Relaxed structures from a DFT study of the aqueous oxidation of the Si-Si bond of SiHF-Si on an edge of a ten-atom cage cut from silicon and capped with H, as on a (100) face (a cluster model of silicon) by HO2⁻; 3 further explicit waters, multistep oxidation

They can include metastable forms and fragments. Learned potentials proposed many of the starting structures.

The reactants' complex (1 F, 22 H, 5 O and 10 Si atoms, charge -1, singlet), relaxed in B3LYP-D4 in a continuum of water:
38
pbc="F F F"
F 1.641 -0.093 2.217
Si 2.246 0.196 0.701
Si 1.145 2.052 -0.216
Si 2.077 2.42 -2.344
Si 1.758 0.532 -3.7
Si -0.534 0.056 -3.876
Si -1.443 -0.331 -1.746
Si -1.147 1.617 -0.471
Si -0.351 -2.178 -0.794
Si 1.945 -1.73 -0.6
Si 2.854 -1.299 -2.724
O -1.62 -0.328 3.166
O -0.673 -1.425 3.372
O -3.062 -0.379 5.364
O -0.24 1.869 3.692
O -3.493 -1.205 1.545
H 3.687 0.484 0.929
H 1.371 3.242 0.654
H 1.417 3.605 -2.956
H 3.532 2.714 -2.218
H 2.331 0.79 -5.053
H -1.233 1.203 -4.52
H -0.726 -1.143 -4.739
H -2.899 -0.626 -1.879
H -1.759 2.762 -1.202
H -1.811 1.505 0.851
H -0.537 -3.361 -1.68
H -0.914 -2.507 0.541
H 2.655 -2.873 0.043
H 2.683 -2.509 -3.574
H 4.311 -1.02 -2.601
H 0.126 -1.1 2.919
H -3.653 -1.141 5.272
H -2.511 -0.377 4.517
H 0.647 1.67 3.359
H -0.769 1.037 3.488
H -2.764 -0.879 2.163
H -4.284 -1.251 2.101

The products' complex (1 F, 22 H, 5 O and 10 Si atoms, charge -1, singlet), relaxed in B3LYP-D4 in a continuum of water:
38
pbc="F F F"
F -1.759 -0.358 3.535
Si -1.42 -0.07 1.814
Si 0.379 -1.584 1.987
Si 1.16 -2.57 0.001
Si 2.238 -1.134 -1.521
Si 3.887 0.111 -0.407
Si 2.893 1.297 1.356
Si 2.135 -0.31 2.889
Si 1.185 2.656 0.486
Si -0.395 1.427 -0.762
Si 0.78 0.412 -2.52
O -1.096 0.199 0.074
O -3.003 -0.54 1.424
O -4.477 1.19 -0.211
O -2.366 -1.593 -1.548
O -3.657 0.442 -2.829
H -1.17 1.366 2.138
H 0.14 -2.698 2.958
H 0.049 -3.266 -0.712
H 2.155 -3.627 0.35
H 2.888 -1.974 -2.572
H 4.547 1.042 -1.366
H 4.942 -0.792 0.137
H 3.919 2.166 2.007
H 3.309 -1.154 3.26
H 1.677 0.365 4.138
H 1.823 3.607 -0.473
H 0.578 3.479 1.569
H -1.421 2.385 -1.271
H -0.135 -0.274 -3.475
H 1.573 1.411 -3.291
H -3.515 -0.799 2.204
H -3.95 0.575 0.345
H -4.208 0.984 -1.131
H -1.684 -2.083 -2.031
H -1.873 -1.013 -0.915
H -3.148 -0.329 -2.474
H -2.982 1.053 -3.162

An intermediate (1 F, 22 H, 5 O and 10 Si atoms, charge -1, singlet), relaxed in B3LYP-D4 in a continuum of water:
38
pbc="F F F"
F -0.851 0.747 2.236
Si -0.559 1.27 0.535
Si -1.069 -0.913 -0.241
Si -0.328 -2.454 1.365
Si 1.97 -2.169 1.76
Si 3.106 -2.565 -0.257
Si 2.388 -1.038 -1.889
Si 0.089 -1.378 -2.226
Si 2.896 1.123 -1.123
Si 1.752 1.565 0.878
Si 2.489 0.008 2.471
O -0.508 1.729 -1.266
O -0.191 3.141 -1.445
O -4.596 1.222 0.019
O -3.031 1.547 -2.234
O -3.588 0.27 2.464
H -1.497 2.406 0.774
H -2.528 -1.131 -0.469
H -1.087 -2.321 2.639
H -0.533 -3.852 0.883
H 2.431 -3.158 2.78
H 2.852 -3.961 -0.717
H 4.576 -2.429 -0.045
H 3.13 -1.306 -3.158
H -0.4 -0.551 -3.364
H -0.096 -2.806 -2.623
H 4.372 1.184 -0.907
H 2.576 2.128 -2.174
H 2.116 2.934 1.356
H 1.872 0.268 3.802
H 3.967 0.088 2.658
H -1.008 3.587 -1.153
H -5 2.093 0.152
H -4.02 1.33 -0.779
H -2.081 1.579 -1.946
H -3.09 0.774 -2.816
H -2.623 0.429 2.463
H -3.898 0.611 1.595
